Relaxed structures from a DFT study of Ga on Ru's site at the antiphase boundary on (110) in RuAl (Pm-3m)

They can include metastable forms and reference structures, such as a clean host or a free molecule. Learned potentials proposed many of the starting structures, and made any amorphous part.

A guest at one site (Al66GaRu65), relaxed in r2SCAN:
132
Lattice="0 8.4377 0 -8.9495 0 0 -1.4916 0.5593 23.3739" pbc="T T T"
Ru -8.94 1.817 0.938
Ru -5.961 1.816 0.936
Ru -2.97 1.816 0.938
Al -7.454 3.927 0.95
Al -4.466 3.926 0.947
Al -1.48 3.927 0.949
Ru -8.94 6.035 0.944
Ru -5.956 6.034 0.95
Ru -2.975 6.035 0.949
Al -7.454 8.145 0.946
Al -4.466 8.146 0.946
Al -1.479 8.145 0.945
Al -7.458 1.824 3.047
Al -4.466 1.822 3.023
Al -1.472 1.823 3.047
Ru -8.94 3.937 3.061
Ru -5.958 3.933 3.054
Ru -2.971 3.933 3.054
Al -7.454 6.041 3.064
Al -4.464 6.043 3.067
Al -1.477 6.041 3.064
Ru -8.939 8.148 3.055
Ru -5.96 8.15 3.05
Ru -2.969 8.15 3.05
Ru -5.941 1.83 5.121
Ru -2.992 1.829 5.12
Ru -8.94 1.825 5.167
Al -7.455 3.937 5.179
Al -4.465 3.947 5.166
Al -1.476 3.936 5.179
Ru -5.965 6.047 5.169
Ru -2.963 6.048 5.17
Ru -8.94 6.052 5.184
Al -4.466 8.144 5.157
Al -7.456 8.156 5.176
Al -1.475 8.157 5.176
Al -7.386 1.825 7.164
Al -4.467 1.817 7.222
Al -1.545 1.826 7.161
Al -4.466 6.037 7.249
Ru -5.957 3.926 7.291
Ru -2.977 3.925 7.291
Al -7.461 6.041 7.269
Al -1.472 6.04 7.271
Ru -5.956 8.15 7.281
Ru -2.978 8.151 7.281
Ru -8.941 3.884 7.365
Ru -8.942 8.205 7.381
Al -4.464 3.964 9.318
Al -7.368 8.115 9.342
Al -1.561 8.112 9.344
Al -4.465 8.188 9.321
Ru -5.939 1.844 9.439
Ru -2.988 1.842 9.437
Ga -8.944 1.884 9.398
Al -7.4 4.033 9.359
Al -1.531 4.034 9.36
Ru -8.939 6.067 9.491
Ru -5.921 6.055 9.479
Ru -3.007 6.055 9.482
Ru -7.452 2.334 11.527
Ru -1.491 2.332 11.525
Ru -4.473 2.345 11.556
Ru -7.462 6.589 11.59
Ru -4.472 6.577 11.583
Ru -1.481 6.59 11.592
Al -8.947 4.439 11.73
Al -5.962 4.455 11.735
Al -2.978 4.454 11.735
Al -5.966 8.665 11.746
Al -2.977 8.666 11.745
Al -8.946 8.667 11.812
Al -8.948 2.363 13.77
Al -5.972 2.367 13.765
Al -2.962 2.368 13.765
Ru -7.453 4.476 13.761
Ru -4.47 4.469 13.762
Ru -1.486 4.477 13.763
Al -8.943 6.584 13.804
Al -5.957 6.586 13.796
Al -2.982 6.584 13.798
Ru -7.445 8.692 13.796
Ru -4.468 8.703 13.774
Ru -1.493 8.689 13.797
Ru -7.452 2.363 15.876
Ru -4.47 2.363 15.873
Ru -1.486 2.364 15.88
Al -8.944 4.471 15.885
Al -5.962 4.471 15.884
Al -2.977 4.472 15.883
Ru -7.452 6.576 15.892
Ru -4.471 6.577 15.888
Ru -1.486 6.576 15.892
Al -8.945 8.693 15.899
Al -5.955 8.692 15.897
Al -2.983 8.692 15.899
Al -8.943 2.367 17.985
Al -5.961 2.367 17.983
Al -2.98 2.366 17.984
Ru -7.453 4.476 18
Ru -4.47 4.476 17.997
Ru -1.488 4.476 18.001
Al -8.945 6.585 17.994
Al -5.961 6.585 17.993
Al -2.979 6.586 17.993
Ru -7.452 8.696 18.003
Ru -4.471 8.697 18.004
Ru -1.486 8.696 18.003
Ru -7.453 2.374 20.099
Ru -4.469 2.374 20.099
Ru -1.487 2.374 20.098
Al -8.943 4.482 20.107
Al -5.96 4.481 20.108
Al -2.979 4.482 20.107
Ru -7.452 6.592 20.104
Ru -4.47 6.592 20.104
Ru -1.486 6.592 20.103
Al -8.943 8.701 20.107
Al -5.96 8.701 20.11
Al -2.979 8.7 20.108
Al -8.944 2.374 22.204
Al -5.959 2.374 22.207
Al -2.975 2.374 22.204
Ru -7.452 4.484 22.215
Ru -4.467 4.484 22.215
Ru -1.485 4.486 22.213
Al -8.941 6.593 22.212
Al -5.959 6.593 22.213
Al -2.978 6.593 22.212
Ru -7.452 8.702 22.214
Ru -4.468 8.702 22.214
Ru -1.484 8.7 22.211

A guest at one site (Al66GaRu65), relaxed in r2SCAN:
132
Lattice="0 8.4377 0 -8.9495 0 0 -1.4916 0.5593 23.3739" pbc="T T T"
Ru -8.94 1.822 0.948
Ru -5.958 1.817 0.942
Ru -2.972 1.818 0.943
Al -7.458 3.927 0.949
Al -4.465 3.926 0.946
Al -1.474 3.927 0.95
Ru -8.94 6.031 0.949
Ru -5.958 6.033 0.944
Ru -2.973 6.032 0.945
Al -7.457 8.145 0.934
Al -4.465 8.145 0.896
Al -1.475 8.145 0.933
Ru -5.965 3.93 3.045
Ru -2.963 3.93 3.046
Ru -8.939 8.148 3.043
Ru -5.922 8.149 3.001
Ru -3.007 8.148 3.002
Al -7.454 1.82 3.064
Al -4.464 1.84 3.056
Al -1.475 1.82 3.064
Ru -8.938 3.933 3.072
Al -7.452 6.041 3.067
Al -4.465 6.021 3.062
Al -1.477 6.04 3.067
Al -7.363 8.151 5.034
Al -1.566 8.151 5.035
Al -4.465 3.931 5.144
Ru -8.939 1.76 5.227
Ru -5.953 1.819 5.163
Ru -2.975 1.819 5.164
Al -7.451 3.93 5.167
Al -1.478 3.93 5.168
Ru -5.958 6.046 5.171
Ru -2.972 6.046 5.17
Ru -8.94 6.103 5.229
Al -4.465 8.147 5.162
Ga -8.94 8.166 7.216
Al -4.466 1.782 7.253
Al -7.37 1.913 7.253
Al -1.561 1.912 7.253
Ru -8.941 3.918 7.299
Ru -5.919 3.927 7.289
Ru -3.013 3.926 7.29
Al -7.39 5.94 7.268
Al -1.543 5.939 7.267
Al -4.466 6.063 7.261
Ru -6.047 8.138 7.288
Ru -2.884 8.137 7.288
Al -7.444 3.948 9.327
Al -1.483 3.948 9.33
Al -4.464 3.963 9.347
Al -4.463 8.17 9.299
Ru -8.937 1.77 9.411
Ru -8.938 6.075 9.44
Al -7.391 8.179 9.437
Al -1.537 8.179 9.439
Ru -5.948 1.831 9.473
Ru -2.977 1.83 9.473
Ru -5.96 6.054 9.479
Ru -2.968 6.053 9.479
Ru -7.467 2.352 11.551
Ru -4.474 2.359 11.572
Ru -1.48 2.354 11.553
Ru -7.451 6.581 11.584
Ru -4.472 6.563 11.578
Ru -1.493 6.581 11.585
Al -5.969 4.448 11.738
Al -2.974 4.449 11.739
Al -8.948 4.47 11.727
Al -8.948 8.673 11.751
Al -5.948 8.674 11.759
Al -2.993 8.675 11.759
Al -8.945 2.377 13.788
Al -5.968 2.378 13.789
Al -2.972 2.377 13.79
Ru -7.457 4.485 13.768
Ru -4.47 4.481 13.768
Ru -1.485 4.485 13.77
Al -8.945 6.596 13.8
Al -5.959 6.593 13.799
Al -2.98 6.593 13.8
Ru -7.453 8.704 13.777
Ru -4.47 8.705 13.78
Ru -1.486 8.703 13.779
Ru -7.454 2.369 15.887
Ru -4.472 2.367 15.885
Ru -1.486 2.368 15.888
Al -8.946 4.479 15.888
Al -5.961 4.478 15.885
Al -2.98 4.478 15.886
Ru -7.453 6.583 15.892
Ru -4.471 6.586 15.892
Ru -1.488 6.585 15.893
Al -8.943 8.697 15.891
Al -5.964 8.698 15.892
Al -2.978 8.698 15.892
Al -8.944 2.372 17.992
Al -5.961 2.371 17.992
Al -2.981 2.372 17.99
Ru -7.453 4.481 17.999
Ru -4.472 4.481 17.999
Ru -1.489 4.481 17.999
Al -8.944 6.59 17.994
Al -5.962 6.59 17.995
Al -2.98 6.591 17.994
Ru -7.454 8.7 17.999
Ru -4.472 8.701 17.999
Ru -1.487 8.701 17.997
Ru -7.454 2.377 20.104
Ru -4.469 2.377 20.104
Ru -1.487 2.379 20.102
Al -8.942 4.485 20.103
Al -5.96 4.484 20.106
Al -2.981 4.484 20.104
Ru -7.454 6.595 20.106
Ru -4.47 6.595 20.105
Ru -1.487 6.592 20.103
Al -8.946 8.703 20.098
Al -5.961 8.703 20.102
Al -2.975 8.703 20.098
Al -8.946 2.377 22.213
Al -5.958 2.375 22.21
Al -2.974 2.376 22.213
Ru -7.451 4.484 22.213
Ru -4.467 4.484 22.213
Ru -1.485 4.484 22.206
Al -8.945 6.592 22.214
Al -5.959 6.594 22.211
Al -2.974 6.593 22.214
Ru -7.457 8.703 22.2
Ru -4.462 8.703 22.199
Ru -1.484 8.703 22.204

A guest at one site (Al66GaRu65), relaxed in r2SCAN:
132
Lattice="0 8.4377 0 -8.9495 0 0 -1.4916 0.5593 23.3739" pbc="T T T"
Ru -8.94 1.816 0.937
Ru -5.926 1.815 0.899
Ru -3.005 1.815 0.902
Al -4.466 3.942 0.941
Ru -5.968 6.034 0.936
Ru -2.962 6.034 0.937
Al -4.466 8.127 0.941
Al -7.457 3.925 0.952
Al -1.475 3.924 0.952
Ru -8.94 6.035 0.965
Al -7.458 8.146 0.955
Al -1.475 8.146 0.956
Al -7.369 1.818 2.94
Al -1.559 1.817 2.94
Ru -5.955 3.927 3.047
Ru -2.973 3.925 3.048
Al -4.464 6.036 3.024
Ru -5.954 8.147 3.048
Ru -2.976 8.148 3.049
Al -4.466 1.819 3.066
Ru -8.938 3.865 3.113
Al -7.455 6.038 3.064
Al -1.475 6.038 3.064
Ru -8.939 8.212 3.118
Ga -8.942 1.814 5.167
Ru -6.05 1.817 5.168
Ru -2.878 1.817 5.167
Al -4.466 3.877 5.161
Al -7.372 4.032 5.161
Al -1.559 4.032 5.161
Ru -8.94 6.037 5.172
Ru -5.897 6.037 5.164
Ru -3.033 6.036 5.164
Al -7.372 8.037 5.163
Al -1.559 8.037 5.163
Al -4.465 8.189 5.163
Al -4.466 1.808 7.249
Ru -8.94 3.849 7.218
Al -7.45 6.03 7.249
Al -1.482 6.029 7.249
Ru -8.941 8.215 7.22
Ru -5.955 3.919 7.287
Ru -2.976 3.919 7.288
Al -4.467 6.028 7.288
Ru -5.957 8.139 7.29
Ru -2.976 8.138 7.29
Al -7.366 1.81 7.373
Al -1.566 1.809 7.373
Al -7.453 3.942 9.31
Al -1.475 3.942 9.312
Al -4.464 3.952 9.332
Al -7.461 8.158 9.31
Al -4.464 8.156 9.329
Al -1.467 8.157 9.311
Ru -8.938 6.024 9.446
Ru -8.94 1.824 9.481
Ru -5.938 1.824 9.511
Ru -2.989 1.824 9.512
Ru -5.965 6.041 9.483
Ru -2.961 6.04 9.482
Ru -7.453 2.36 11.585
Ru -4.473 2.361 11.605
Ru -1.488 2.36 11.588
Ru -7.46 6.58 11.568
Ru -4.473 6.572 11.575
Ru -1.487 6.58 11.569
Al -8.947 4.459 11.718
Al -5.965 4.455 11.735
Al -2.978 4.454 11.735
Al -8.947 8.677 11.734
Al -5.965 8.666 11.737
Al -2.978 8.667 11.738
Al -8.943 2.384 13.798
Al -5.965 2.384 13.802
Al -2.976 2.384 13.802
Ru -7.455 4.494 13.766
Ru -4.469 4.493 13.772
Ru -1.483 4.494 13.768
Al -8.945 6.603 13.792
Al -5.963 6.601 13.792
Al -2.976 6.601 13.793
Ru -7.453 8.709 13.771
Ru -4.47 8.708 13.771
Ru -1.486 8.709 13.772
Ru -7.454 2.374 15.89
Ru -4.47 2.374 15.889
Ru -1.485 2.374 15.889
Al -8.944 4.486 15.886
Al -5.963 4.485 15.886
Al -2.978 4.486 15.886
Ru -7.453 6.592 15.889
Ru -4.472 6.593 15.888
Ru -1.487 6.592 15.89
Al -8.944 8.704 15.887
Al -5.962 8.705 15.888
Al -2.979 8.704 15.887
Al -8.946 2.376 17.987
Al -5.961 2.377 17.989
Al -2.977 2.377 17.986
Ru -7.454 4.487 17.999
Ru -4.471 4.488 17.999
Ru -1.487 4.489 17.998
Al -8.942 6.595 17.991
Al -5.962 6.595 17.994
Al -2.982 6.595 17.99
Ru -7.454 8.705 18
Ru -4.471 8.704 18
Ru -1.488 8.703 17.999
Ru -7.459 2.379 20.093
Ru -4.464 2.379 20.092
Ru -1.486 2.379 20.096
Al -8.947 4.489 20.105
Al -5.96 4.487 20.104
Al -2.976 4.488 20.105
Ru -7.454 6.598 20.106
Ru -4.469 6.598 20.105
Ru -1.488 6.598 20.097
Al -8.947 8.705 20.106
Al -5.96 8.707 20.105
Al -2.976 8.705 20.106
Al -8.95 2.377 22.202
Al -5.958 2.376 22.168
Al -2.97 2.377 22.201
Ru -7.453 4.486 22.208
Ru -4.465 4.488 22.209
Ru -1.484 4.491 22.212
Al -8.952 6.595 22.216
Al -5.959 6.595 22.213
Al -2.967 6.595 22.216
Ru -7.454 8.704 22.21
Ru -4.465 8.702 22.21
Ru -1.485 8.699 22.214

A guest at one site (Al66GaRu65), relaxed in r2SCAN:
132
Lattice="0 8.4377 0 -8.9495 0 0 -1.4916 0.5593 23.3739" pbc="T T T"
Ga -8.941 1.817 0.948
Ru -6.051 1.813 0.946
Ru -2.878 1.813 0.945
Al -4.467 3.873 0.943
Al -7.379 4.031 0.944
Al -1.554 4.03 0.944
Ru -8.94 6.032 0.948
Ru -5.894 6.032 0.945
Ru -3.037 6.031 0.948
Al -7.378 8.036 0.944
Al -1.555 8.035 0.944
Al -4.466 8.194 0.943
Al -4.465 1.814 3.046
Ru -8.94 3.861 2.992
Ru -8.941 8.202 2.992
Ru -5.955 3.921 3.054
Ru -2.976 3.922 3.055
Al -7.454 6.032 3.054
Al -4.467 6.033 3.093
Al -1.476 6.032 3.054
Ru -5.956 8.144 3.054
Ru -2.975 8.142 3.055
Al -7.378 1.814 3.171
Al -1.554 1.814 3.171
Ru -8.94 6.037 5.146
Ru -8.941 1.817 5.171
Ru -5.928 1.817 5.201
Ru -3.004 1.817 5.201
Al -7.456 3.924 5.156
Al -4.467 3.939 5.169
Al -1.476 3.924 5.157
Ru -5.966 6.036 5.172
Ru -2.965 6.036 5.172
Al -7.457 8.144 5.158
Al -4.467 8.128 5.17
Al -1.476 8.144 5.159
Al -7.455 1.807 7.266
Al -4.468 1.808 7.297
Al -1.478 1.807 7.266
Ru -8.941 3.922 7.28
Ru -5.96 3.92 7.285
Ru -2.974 3.919 7.285
Al -7.458 6.026 7.254
Al -4.467 6.026 7.26
Al -1.474 6.026 7.254
Ru -8.942 8.133 7.282
Ru -5.959 8.136 7.287
Ru -2.975 8.136 7.287
Al -7.45 3.954 9.319
Al -4.466 3.954 9.32
Al -1.48 3.954 9.318
Al -7.45 8.171 9.319
Al -4.465 8.17 9.323
Al -1.48 8.17 9.32
Ru -8.941 1.831 9.481
Ru -5.959 1.83 9.485
Ru -2.971 1.829 9.483
Ru -8.937 6.049 9.481
Ru -5.955 6.05 9.478
Ru -2.97 6.047 9.476
Ru -7.454 2.364 11.58
Ru -4.472 2.363 11.577
Ru -1.487 2.362 11.577
Ru -7.454 6.58 11.577
Ru -4.474 6.58 11.573
Ru -1.487 6.581 11.575
Al -8.945 4.459 11.732
Al -5.962 4.458 11.732
Al -2.979 4.46 11.73
Al -8.944 8.676 11.732
Al -5.962 8.676 11.733
Al -2.98 8.676 11.732
Al -8.946 2.383 13.788
Al -5.96 2.383 13.791
Al -2.975 2.382 13.787
Ru -7.452 4.492 13.769
Ru -4.468 4.492 13.768
Ru -1.486 4.492 13.767
Al -8.942 6.601 13.79
Al -5.959 6.602 13.793
Al -2.98 6.601 13.789
Ru -7.452 8.709 13.769
Ru -4.468 8.71 13.769
Ru -1.485 8.707 13.768
Ru -7.458 2.375 15.878
Ru -4.464 2.374 15.877
Ru -1.486 2.375 15.883
Al -8.947 4.487 15.885
Al -5.96 4.485 15.885
Al -2.976 4.488 15.886
Ru -7.453 6.593 15.889
Ru -4.47 6.593 15.888
Ru -1.487 6.594 15.881
Al -8.946 8.704 15.886
Al -5.96 8.706 15.884
Al -2.976 8.704 15.886
Al -8.95 2.375 17.982
Al -5.96 2.376 17.951
Al -2.974 2.375 17.983
Ru -7.456 4.487 17.996
Ru -4.468 4.488 17.997
Ru -1.487 4.49 18.001
Al -8.955 6.594 17.994
Al -5.961 6.594 17.992
Al -2.968 6.594 17.993
Ru -7.455 8.702 17.996
Ru -4.469 8.702 17.997
Ru -1.486 8.7 18
Ru -7.423 2.378 20.059
Ru -4.5 2.377 20.062
Ru -1.486 2.377 20.093
Al -8.951 4.485 20.113
Al -5.96 4.501 20.102
Al -2.97 4.484 20.114
Ru -7.463 6.596 20.093
Ru -4.459 6.596 20.093
Ru -1.487 6.596 20.118
Al -8.952 8.705 20.113
Al -5.96 8.689 20.103
Al -2.969 8.706 20.113
Al -8.868 2.374 22.098
Al -3.05 2.375 22.097
Al -5.96 2.373 22.221
Ru -7.449 4.484 22.207
Ru -4.47 4.482 22.208
Al -8.949 6.593 22.217
Al -5.958 6.593 22.178
Al -2.971 6.592 22.217
Ru -7.451 8.702 22.207
Ru -4.468 8.704 22.208
Ru -1.484 4.423 22.269
Ru -1.484 8.762 22.269

A guest at one site (Al66GaRu65), relaxed in r2SCAN:
132
Lattice="0 8.4377 0 -8.9495 0 0 -1.4916 0.5593 23.3739" pbc="T T T"
Ru -5.957 1.751 0.887
Ru -2.973 1.81 0.95
Al -7.444 3.922 0.941
Al -4.471 3.922 0.941
Ru -2.972 6.033 0.95
Ru -5.957 6.09 0.89
Al -1.482 8.142 0.934
Ru -8.941 1.812 0.951
Al -1.484 3.922 0.978
Ru -8.942 6.031 0.951
Al -7.523 8.141 1.059
Al -4.393 8.141 1.059
Al -7.439 1.812 3.049
Al -4.474 1.812 3.049
Ru -5.957 3.922 3.038
Al -1.483 1.83 3.06
Ru -8.929 3.922 3.064
Ru -2.984 3.922 3.063
Al -7.44 6.033 3.05
Al -4.473 6.033 3.051
Al -1.482 6.015 3.061
Ru -8.971 8.141 3.096
Ru -5.957 8.14 3.062
Ru -2.942 8.141 3.093
Ru -8.938 1.817 5.163
Ru -5.957 1.819 5.161
Ru -2.976 1.818 5.164
Al -7.438 3.923 5.165
Al -4.476 3.923 5.164
Al -1.483 3.923 5.167
Ru -8.939 6.033 5.164
Ru -5.957 6.03 5.161
Ru -2.975 6.032 5.164
Al -7.443 8.141 5.175
Al -4.47 8.141 5.174
Al -1.484 8.142 5.207
Al -7.447 1.806 7.257
Al -4.468 1.807 7.258
Al -1.484 1.805 7.258
Ru -8.941 3.916 7.283
Ru -5.958 3.916 7.29
Ru -2.974 3.916 7.283
Al -7.446 6.023 7.257
Al -4.469 6.023 7.257
Al -1.484 6.024 7.259
Ru -8.937 8.135 7.293
Ru -5.958 8.136 7.288
Ru -2.98 8.135 7.293
Al -7.45 3.949 9.323
Al -1.482 3.95 9.32
Al -4.462 3.95 9.322
Al -7.445 8.168 9.325
Al -4.467 8.169 9.327
Al -1.482 8.169 9.324
Ru -8.939 1.825 9.474
Ru -5.956 1.827 9.476
Ru -2.972 1.828 9.477
Ru -8.939 6.044 9.475
Ru -5.957 6.043 9.478
Ru -2.973 6.046 9.477
Ru -7.453 2.366 11.572
Ru -4.471 2.365 11.575
Ru -1.488 2.363 11.573
Ru -7.454 6.582 11.574
Ru -4.472 6.584 11.576
Ru -1.489 6.581 11.573
Al -8.948 4.459 11.728
Al -5.96 4.46 11.727
Al -2.979 4.46 11.73
Al -8.943 8.678 11.723
Al -5.965 8.679 11.725
Al -2.979 8.679 11.726
Al -8.942 2.387 13.792
Al -5.964 2.387 13.793
Al -2.977 2.385 13.791
Ru -7.452 4.493 13.759
Ru -4.469 4.493 13.766
Ru -1.486 4.493 13.766
Al -8.942 6.603 13.792
Al -5.963 6.603 13.793
Al -2.976 6.604 13.792
Ru -7.452 8.711 13.762
Ru -4.473 8.712 13.757
Ru -1.481 8.712 13.756
Al -2.977 8.705 15.843
Ru -7.453 2.379 15.889
Ru -4.472 2.377 15.886
Ru -1.486 2.377 15.885
Al -8.934 4.486 15.885
Al -5.972 4.487 15.885
Al -2.977 4.487 15.883
Ru -7.453 6.59 15.889
Ru -4.472 6.592 15.886
Ru -1.485 6.591 15.886
Al -8.94 8.706 15.876
Al -5.967 8.706 15.875
Al -8.937 2.376 17.999
Al -5.97 2.376 18
Al -2.978 2.394 17.989
Ru -7.454 4.488 18.012
Ru -4.482 4.488 17.986
Ru -1.476 4.487 17.987
Al -8.936 6.598 18.001
Al -5.971 6.598 18.001
Al -2.978 6.579 17.989
Ru -7.453 8.707 17.988
Ru -4.439 8.706 17.953
Ru -1.519 8.706 17.956
Al -9.017 8.706 19.991
Al -5.887 8.706 19.99
Ru -4.468 2.379 20.099
Ru -1.488 2.377 20.1
Al -8.939 4.487 20.109
Al -5.967 4.487 20.108
Al -2.976 4.487 20.071
Ru -4.469 6.598 20.099
Ru -1.488 6.599 20.1
Al -2.979 8.705 20.116
Ru -7.453 2.32 20.16
Ru -7.453 6.658 20.163
Al -2.976 2.327 22.212
Al -9.013 2.48 22.211
Al -5.888 2.48 22.211
Ru -7.451 4.484 22.212
Ru -4.409 4.485 22.211
Ru -1.544 4.484 22.213
Al -9.014 6.488 22.213
Al -5.888 6.489 22.213
Al -2.976 6.642 22.211
Ru -10.342 8.703 22.212
Ga -7.451 8.703 22.212
Ru -4.56 8.704 22.212
